Relaxed point defects in FeCr3N4 (P4/mmm)

Each is one defect in a periodic cell, named by the atoms that it adds and removes. Nearby atoms may have rearranged, and its site needn't be the most stable one. Unless it was free, the lattice is the bulk crystal's, which may come from another functional.

One N vacancy (Cr36Fe12N47, net moment 1 μB), relaxed in r2SCAN:
95
Lattice="0 5.8206 -8.3215 8.9193 -5.8206 0 17.8387 -11.6412 -16.6429" pbc="T T T"
Cr 22.298 -10.097 -22.882
N 20.814 -8.683 -22.877
Cr 19.325 -7.17 -22.892
N 25.271 -13.177 -20.81
Cr 23.785 -11.717 -20.804
N 22.298 -10.268 -20.805
Cr 20.811 -8.805 -20.816
N 19.325 -7.356 -20.807
Cr 17.837 -5.898 -20.802
Cr 19.325 -10.055 -18.767
N 17.845 -8.694 -18.757
N 20.806 -8.694 -18.757
Cr 22.306 -13.005 -18.719
N 20.808 -11.591 -18.736
Cr 16.367 -7.202 -18.716
Cr 19.325 -7.196 -18.73
N 14.873 -5.781 -18.736
Cr 13.372 -4.278 -18.721
N 25.42 -16.013 -16.643
Fe 23.799 -14.617 -16.643
N 22.337 -13.115 -16.643
Fe 20.926 -11.754 -16.643
Fe 17.908 -8.849 -16.643
N 16.36 -7.343 -16.643
Fe 14.994 -5.897 -16.643
Fe 17.895 -5.899 -16.643
N 13.231 -4.371 -16.643
Fe 11.824 -3.028 -16.643
N 10.406 -1.592 -16.643
Cr 16.359 -10.098 -14.565
Cr 13.386 -7.185 -14.567
Cr 16.367 -7.202 -14.57
Cr 13.372 -4.278 -14.565
Cr 10.406 -1.376 -14.556
N 17.842 -11.591 -14.55
N 20.808 -11.591 -14.55
Cr 19.325 -10.055 -14.518
N 14.871 -8.694 -14.542
N 17.845 -8.694 -14.528
N 14.873 -5.781 -14.55
N 11.886 -2.874 -14.528
N 16.352 -10.268 -12.481
Cr 14.866 -8.807 -12.482
Cr 17.84 -8.805 -12.47
N 13.38 -7.357 -12.489
N 16.351 -7.357 -12.476
Cr 11.894 -5.898 -12.48
Cr 14.866 -5.896 -12.482
N 10.406 -4.444 -12.461
N 13.379 -4.448 -12.481
Cr 11.891 -2.985 -12.47
N 10.406 -1.535 -12.479
Cr 8.918 -0.078 -12.484
N 17.843 -11.603 -10.415
Cr 16.352 -10.097 -10.404
N 14.861 -8.694 -10.422
Cr 13.364 -7.202 -10.395
N 11.888 -5.783 -10.415
Cr 10.406 -4.272 -10.4
N 8.917 -2.862 -10.408
N 11.895 -2.862 -10.408
Cr 7.425 -1.364 -10.397
Cr 10.406 -1.35 -10.394
N 5.939 0.04 -10.415
Cr 4.46 1.544 -10.404
N 16.309 -10.188 -8.321
Fe 14.852 -8.796 -8.321
N 13.371 -7.343 -8.321
Fe 11.836 -5.899 -8.321
N 10.406 -4.365 -8.321
Fe 8.924 -2.983 -8.321
N 7.394 -1.474 -8.321
Fe 5.818 -0.077 -8.321
Fe 8.806 -0.113 -8.321
N 4.503 1.453 -8.321
Fe 2.969 2.837 -8.321
N 1.487 4.466 -8.321
N 8.924 -5.783 -6.228
N 11.888 -5.783 -6.228
Cr 7.433 -4.276 -6.239
Cr 10.406 -4.272 -6.243
N 5.941 -2.874 -6.22
N 8.917 -2.862 -6.235
Cr 4.445 -1.382 -6.248
Cr 7.425 -1.364 -6.246
N 5.939 0.04 -6.228
N 7.433 -4.448 -4.162
Cr 5.946 -2.986 -4.161
Cr 8.92 -2.985 -4.173
N 4.46 -1.536 -4.154
Cr 2.975 -0.078 -4.163
N 1.487 1.377 -4.182
N 8.923 -5.771 -2.093
Cr 7.44 -4.278 -2.078
N 5.951 -2.874 -2.101
